Relaxed crystal structures

Bi2Se3 (Pnma), relaxed in PBE:
{"group": "Pnma", "cell": {"a": 12.663, "b": 4.158, "c": 11.602}, "sites": [["Bi", "4c", 0.0247, 0.25, 0.1687], ["Bi", "4c", 0.3535, 0.25, 0.9622], ["Se", "4c", 0.0501, 0.25, 0.6361], ["Se", "4c", 0.211, 0.25, 0.3063], ["Se", "4c", 0.3734, 0.25, 0.5468]]}

Bi2Se3 (R-3m), relaxed in PBE:
{"group": "R-3m", "cell": {"a": 4.189, "c": 31.699}, "sites": [["Bi", "6c", 0, 0, 0.3949], ["Se", "3a", 0, 0, 0], ["Se", "6c", 0, 0, 0.2225]]}

BiIrSe (P213), relaxed in PBE:
{"group": "P2_13", "cell": {"a": 6.386}, "sites": [["Ir", "4a", 0.9852, 0.9852, 0.9852], ["Bi", "4a", 0.6305, 0.6305, 0.6305], ["Se", "4a", 0.3789, 0.3789, 0.3789]]}

BiTaSe3 (Pma2), relaxed in PBE:
{"group": "Pma2", "cell": {"a": 6.741, "b": 12.388, "c": 6.036}, "sites": [["Ta", "2a", 0, 0, 0], ["Ta", "2c", 0.25, 0.0013, 0.4781], ["Se", "4d", -0.0003, 0.1396, 0.3216], ["Se", "2c", 0.25, 0.1338, 0.8212], ["Se", "2c", 0.25, 0.8679, 0.8157], ["Bi", "2c", 0.25, 0.3763, 0.0456], ["Bi", "2c", 0.25, 0.6277, 0.5823], ["Se", "2c", 0.25, 0.602, 0.0567], ["Se", "2c", 0.25, 0.4022, 0.5729]]}

BiSe (P-3m1), relaxed in PBE:
{"group": "P-3m1", "cell": {"a": 4.257, "c": 24.538}, "sites": [["Bi", "2d", "1/3", "2/3", 0.0367], ["Se", "2c", 0, 0, 0.148], ["Bi", "2d", "2/3", "1/3", 0.2116], ["Se", "2d", "1/3", "2/3", 0.2881], ["Bi", "2c", 0, 0, 0.367], ["Se", "2d", "2/3", "1/3", 0.4287]]}

BiWSe3 (P21), relaxed in PBE:
{"group": "P2_1", "cell": {"a": 6.776, "b": 5.783, "c": 14.323, "beta": 83.69}, "sites": [["W", "2a", 0.1254, -0.0009, 0.0001], ["W", "2a", 0.6246, 0, 0.0001], ["Se", "2a", 0.0979, 0.3341, 0.1167], ["Se", "2a", 0.152, 0.3333, 0.8834], ["Se", "2a", 0.5978, 0.3341, 0.117], ["Se", "2a", 0.652, 0.3336, 0.8829], ["Bi", "2a", 0.0922, 0.0461, 0.6408], ["Bi", "2a", 0.6807, 0.0468, 0.5517], ["Se", "2a", 0.2796, 0.0471, 0.4639], ["Se", "2a", 0.7983, 0.0467, 0.3649]]}

YBiSe3 (R3m), relaxed in PBE:
{"group": "R3m", "cell": {"a": 4.167, "c": 30.739}, "sites": [["Se", "3a", 0, 0, 0], ["Bi", "3a", 0, 0, 0.3998], ["Y", "3a", 0, 0, 0.6074], ["Se", "3a", 0, 0, 0.2292], ["Se", "3a", 0, 0, 0.7832]]}

Y4Bi2Se3 (P-3m1), relaxed in PBE:
{"group": "P-3m1", "cell": {"a": 4.296, "c": 17.888}, "sites": [["Se", "1a", 0, 0, 0], ["Y", "2d", "1/3", "2/3", 0.0969], ["Bi", "2d", "2/3", "1/3", 0.1985], ["Y", "2c", 0, 0, 0.3177], ["Se", "2d", "1/3", "2/3", 0.388]]}

LaBiSe3 (Pnma), relaxed in PBE:
{"group": "Pnma", "cell": {"a": 12.282, "b": 4.188, "c": 11.231}, "sites": [["Bi", "4c", 0.0249, 0.25, 0.1962], ["La", "4c", 0.3106, 0.25, 1.0058], ["Se", "4c", 0.038, 0.25, 0.6247], ["Se", "4c", 0.2242, 0.25, 0.3081], ["Se", "4c", 0.3764, 0.25, 0.5451]]}

YBiSe3 (P2/m), relaxed in PBE:
{"group": "P2/m", "cell": {"a": 7.241, "b": 4.152, "c": 10.871, "beta": 102.92}, "sites": [["Se", "1a", 0, 0, 0], ["Se", "1e", 0.5, 0.5, 0], ["Y", "2n", 0.8842, 0.5, 0.1692], ["Bi", "2m", 0.3993, 0, 0.1923], ["Se", "2m", 0.782, 0, 0.3145], ["Se", "2n", 0.2606, 0.5, 0.3246]]}

Y2Se3 (R-3m), relaxed in PBE:
{"group": "R-3m", "cell": {"a": 4.152, "c": 31.462}, "sites": [["Y", "6c", 0, 0, 0.393], ["Se", "3a", 0, 0, 0], ["Se", "6c", 0, 0, 0.2304]]}

YBiSe3 (P21/m), relaxed in PBE:
{"group": "P2_1/m", "cell": {"a": 7.25, "b": 4.146, "c": 21.054, "beta": 98.14}, "sites": [["Y", "2e", 0.2592, 0.25, 0.0063], ["Y", "2e", 0.9706, 0.25, 0.1691], ["Bi", "2e", 0.6931, 0.25, 0.3441], ["Bi", "2e", 0.1841, 0.75, 0.33], ["Se", "2e", 0.6288, 0.25, 0.0717], ["Se", "2e", 0.0953, 0.75, 0.0797], ["Se", "2e", 0.3107, 0.25, 0.2429], ["Se", "2e", 0.8258, 0.75, 0.2362], ["Se", "2e", 0.0481, 0.25, 0.4116], ["Se", "2e", 0.5527, 0.75, 0.414]]}

LaBiSe3 (R3m), relaxed in PBE:
{"group": "R3m", "cell": {"a": 4.333, "c": 30.902}, "sites": [["Se", "3a", 0, 0, 0], ["Bi", "3a", 0, 0, 0.397], ["La", "3a", 0, 0, 0.604], ["Se", "3a", 0, 0, 0.2242], ["Se", "3a", 0, 0, 0.7777]]}

YBiSe3 (Pnma), relaxed in PBE:
{"group": "Pnma", "cell": {"a": 11.496, "b": 4.169, "c": 11.287}, "sites": [["Y", "4c", -0.0093, 0.25, 0.17], ["Bi", "4c", 0.328, 0.25, 0.9628], ["Se", "4c", 0.0486, 0.25, 0.6408], ["Se", "4c", 0.2255, 0.25, 0.2987], ["Se", "4c", 0.3842, 0.25, 0.56]]}

BiScSe3 (Pnma), relaxed in PBE:
{"group": "Pnma", "cell": {"a": 11.315, "b": 4.058, "c": 10.958}, "sites": [["Sc", "4c", -0.0092, 0.25, 0.1678], ["Bi", "4c", 0.3245, 0.25, 0.9653], ["Se", "4c", 0.0446, 0.25, 0.6492], ["Se", "4c", 0.2314, 0.25, 0.295], ["Se", "4c", 0.3926, 0.25, 0.5592]]}
